Relaxed structures: R-3m RbHoSe2(0001) on P42/nmc HfO2(001)

6 cells of RbHoSe2(0001) on 7 of HfO2(001), with [1-210] along [120]; the film is strained by +3.3% and −5.0% in the plane and +0.3% along its normal. The learned potential PET-MAD placed the film on the substrate, for up to three pairs of terminations. DFT then relaxed up to 6 Å on each side of the interface, with the rest of the substrate held and the rest of the film rigid, and the same atoms of each slab alone.

The interface (49 Hf, 18 Ho, 98 O, 18 Rb and 36 Se atoms), relaxed in r2SCAN+rVV10:
219
Lattice="3.5642 7.1284 0 -10.6927 3.5642 0 0 0 57.6" pbc="T T F"
O -8.937 3.572 7.106
O -5.373 3.572 7.106
O -1.809 3.572 7.106
O 1.755 3.572 7.106
O -5.373 7.136 7.106
O -1.809 7.136 7.106
O 1.755 7.136 7.106
Hf -5.369 1.789 8.05
Hf -1.805 1.789 8.05
Hf -8.933 5.354 8.05
Hf -5.369 5.354 8.05
Hf -1.805 5.354 8.05
Hf 1.76 5.354 8.05
Hf -5.369 8.918 8.05
O -3.586 1.791 8.983
O -0.021 1.791 8.983
O -7.15 5.355 8.983
O -3.586 5.355 8.983
O -0.021 5.355 8.983
O -7.15 8.92 8.983
O -3.586 8.92 8.983
O -8.932 3.571 9.715
O -5.367 3.571 9.715
O -1.803 3.571 9.715
O 1.761 3.571 9.715
O -5.367 7.135 9.715
O -1.803 7.135 9.715
O 1.761 7.135 9.715
Hf -7.152 3.565 10.688
Hf -3.588 3.565 10.688
Hf -0.024 3.565 10.688
Hf -7.152 7.129 10.688
Hf -3.588 7.129 10.688
Hf -0.024 7.129 10.688
Hf 3.541 7.129 10.688
O -3.569 1.783 11.687
O -0.004 1.783 11.687
O -7.133 5.347 11.687
O -3.569 5.347 11.687
O -0.004 5.347 11.687
O -7.133 8.911 11.687
O -3.569 8.911 11.687
O -8.909 3.564 12.285
O -5.345 3.564 12.285
O -1.78 3.564 12.285
O -8.909 7.129 12.285
O -5.345 7.129 12.285
O -1.78 7.129 12.285
O 1.784 7.129 12.285
Hf -5.346 1.782 13.298
Hf -1.782 1.782 13.298
Hf -8.911 5.346 13.298
Hf -5.346 5.346 13.298
Hf -1.782 5.346 13.298
Hf 1.782 5.346 13.298
Hf -5.346 8.911 13.298
O -3.564 1.782 14.336
O 0 1.782 14.336
O -7.128 5.346 14.336
O -3.564 5.346 14.336
O 0 5.346 14.336
O -7.128 8.911 14.336
O -3.564 8.911 14.336
O -8.911 3.564 14.836
O -5.346 3.564 14.836
O -1.782 3.564 14.836
O 1.782 3.564 14.836
O -5.346 7.128 14.836
O -1.782 7.128 14.836
O 1.782 7.128 14.836
Hf 0 0 15.874
Hf -7.128 3.564 15.874
Hf -3.564 3.564 15.874
Hf 0 3.564 15.874
Hf -7.128 7.128 15.874
Hf -3.564 7.128 15.874
Hf 0 7.128 15.874
O -3.564 1.782 16.913
O 0 1.782 16.913
O -7.128 5.346 16.913
O -3.564 5.346 16.913
O 0 5.346 16.913
O -7.128 8.911 16.913
O -3.564 8.911 16.913
O -8.911 3.564 17.412
O -5.346 3.564 17.412
O -1.782 3.564 17.412
O 1.782 3.564 17.412
O -5.346 7.128 17.412
O -1.782 7.128 17.412
O 1.782 7.128 17.412
Hf -5.346 1.782 18.45
Hf -1.782 1.782 18.45
Hf -8.911 5.346 18.45
Hf -5.346 5.346 18.45
Hf -1.782 5.346 18.45
Hf 1.782 5.346 18.45
Hf -5.346 8.911 18.45
O -3.564 1.788 19.466
O -0.001 1.795 19.463
O -7.129 5.352 19.463
O -3.564 5.359 19.465
O -0.001 5.354 19.463
O -7.128 8.921 19.465
O -3.565 8.922 19.462
O -5.352 3.574 20.046
O -5.358 7.142 20.047
O 1.773 7.139 20.044
O -8.923 3.58 20.06
O -1.796 3.58 20.056
O 1.776 3.574 20.052
O -1.791 7.141 20.059
Hf -7.123 3.577 21.048
Hf 0.001 3.578 21.048
Hf -0.006 0.017 21.055
Hf -3.568 3.582 21.057
Hf -7.126 7.141 21.053
Hf -3.568 7.142 21.052
Hf 0.006 7.14 21.051
O -3.692 1.794 22.03
O -0.163 1.8 22.019
O -7.235 5.356 22.026
O -3.736 5.364 22.02
O -0.113 5.356 22.024
O -7.282 8.924 22.024
O -3.704 8.925 22.019
O -5.499 3.562 22.742
O 1.63 7.147 22.738
O -5.502 7.163 22.747
O -9.075 3.588 22.767
O -1.943 3.604 22.761
O 1.624 3.551 22.751
O -1.944 7.125 22.764
Hf -5.458 5.361 23.646
Hf 1.677 5.353 23.649
Hf -1.896 1.805 23.663
Hf -9.031 5.357 23.717
Hf -1.886 5.363 23.726
Hf -5.449 8.932 23.695
Hf -1.894 8.915 23.681
O -0.141 1.78 24.625
O -3.702 5.323 24.633
O -7.23 5.39 24.639
O -0.088 5.397 24.632
O -7.256 8.902 24.64
O -3.673 8.935 24.62
O -3.68 1.798 24.653
Rb -4.575 3.636 27.215
Rb -7.034 7.162 27.218
Rb 1.246 7.162 27.206
Se -6.739 2.417 29.331
Se -9.128 5.973 29.338
Se -0.818 5.97 29.34
Se -2.543 2.43 29.364
Se -4.92 6.003 29.365
Se -7.309 9.568 29.358
Ho -0.424 1.237 30.919
Ho -6.988 4.789 30.879
Ho -2.803 4.805 30.926
Ho 1.326 4.787 30.882
Ho -5.176 8.377 30.907
Ho -1.055 8.353 30.88
Se -8.993 3.609 32.484
Se -4.841 3.604 32.47
Se -0.679 3.607 32.487
Se -7.213 7.172 32.465
Se -3.058 7.175 32.485
Se 1.097 7.168 32.468
Rb -6.918 2.414 34.877
Rb -2.76 2.414 34.877
Rb -9.294 5.978 34.877
Rb -5.136 5.978 34.877
Rb -0.978 5.978 34.877
Rb -7.512 9.542 34.877
Se -0.557 1.227 37.271
Se -7.091 4.791 37.271
Se -2.933 4.791 37.271
Se 1.225 4.791 37.271
Se -5.309 8.355 37.271
Se -1.151 8.355 37.271
Ho -9.095 3.602 38.841
Ho -4.937 3.602 38.841
Ho -0.779 3.602 38.841
Ho -7.313 7.166 38.841
Ho -3.155 7.166 38.841
Ho 1.003 7.166 38.841
Se -6.941 2.411 40.411
Se -2.783 2.412 40.411
Se -9.317 5.976 40.411
Se -5.159 5.976 40.411
Se -1.001 5.976 40.411
Se -7.535 9.54 40.411
Rb -0.582 1.226 42.802
Rb -7.116 4.79 42.802
Rb -2.958 4.79 42.802
Rb 1.201 4.79 42.802
Rb -5.334 8.354 42.802
Rb -1.175 8.354 42.802
Se -9.072 3.603 45.196
Se -4.913 3.603 45.196
Se -0.755 3.603 45.196
Se -7.289 7.168 45.196
Se -3.131 7.168 45.196
Se 1.027 7.168 45.196
Ho -6.948 2.402 46.78
Ho -2.765 2.421 46.798
Ho -9.324 5.966 46.78
Ho -5.141 5.985 46.798
Ho -1.008 5.966 46.78
Ho -7.517 9.55 46.798
Se -0.621 1.237 48.378
Se -7.188 4.774 48.368
Se -2.997 4.801 48.378
Se 1.128 4.774 48.368
Se -1.248 8.338 48.368
Se -5.374 8.366 48.378
Rb -5.069 3.597 50.497
Rb -7.446 7.161 50.497
Rb 0.871 7.161 50.497

The strained slab of R-3m RbHoSe2(0001) alone (18 Ho, 18 Rb and 36 Se atoms), relaxed in r2SCAN+rVV10:
72
Lattice="3.5642 7.1284 0 -10.6927 3.5642 0 0 0 38.4" pbc="T T F"
Rb -4.647 3.621 7.64
Rb -7.022 7.184 7.64
Rb 1.292 7.184 7.64
Se -6.753 2.412 9.684
Se -2.544 2.443 9.711
Se -9.129 5.976 9.684
Se -4.92 6.007 9.712
Se -0.813 5.976 9.684
Se -7.297 9.572 9.711
Ho -6.988 4.79 11.244
Ho 1.329 4.79 11.243
Ho -1.048 8.354 11.243
Ho -0.417 1.246 11.285
Ho -2.793 4.81 11.286
Ho -5.169 8.375 11.285
Se -8.993 3.611 12.838
Se -4.836 3.609 12.818
Se -0.676 3.611 12.838
Se -7.212 7.174 12.818
Se -3.052 7.176 12.838
Se 1.104 7.173 12.818
Rb -6.906 2.422 15.233
Rb -2.748 2.422 15.233
Rb -9.282 5.986 15.233
Rb -5.124 5.986 15.233
Rb -0.965 5.986 15.233
Rb -7.5 9.55 15.233
Se -0.545 1.235 17.626
Se -7.079 4.799 17.626
Se -2.921 4.799 17.626
Se 1.237 4.799 17.626
Se -5.297 8.363 17.626
Se -1.139 8.363 17.626
Ho -9.083 3.61 19.197
Ho -4.925 3.61 19.197
Ho -0.767 3.61 19.197
Ho -7.301 7.174 19.197
Ho -3.143 7.174 19.197
Ho 1.015 7.174 19.197
Se -6.929 2.419 20.767
Se -2.771 2.419 20.767
Se -9.305 5.984 20.767
Se -5.147 5.984 20.767
Se -0.989 5.984 20.767
Se -7.523 9.548 20.767
Rb -0.569 1.234 23.158
Rb -7.104 4.798 23.158
Rb -2.946 4.798 23.158
Rb 1.213 4.798 23.158
Rb -5.322 8.362 23.158
Rb -1.163 8.362 23.158
Se -9.059 3.611 25.552
Se -4.901 3.611 25.552
Se -0.743 3.611 25.552
Se -7.277 7.175 25.552
Se -3.119 7.175 25.552
Se 1.039 7.175 25.552
Ho -6.936 2.41 27.136
Ho -9.312 5.974 27.136
Ho -0.996 5.974 27.136
Ho -2.753 2.429 27.154
Ho -5.129 5.993 27.154
Ho -7.505 9.557 27.154
Se -0.609 1.245 28.733
Se -7.176 4.781 28.724
Se -2.985 4.809 28.733
Se 1.141 4.781 28.724
Se -1.236 8.346 28.724
Se -5.361 8.373 28.733
Rb -5.057 3.605 30.852
Rb -7.433 7.169 30.852
Rb 0.883 7.169 30.852
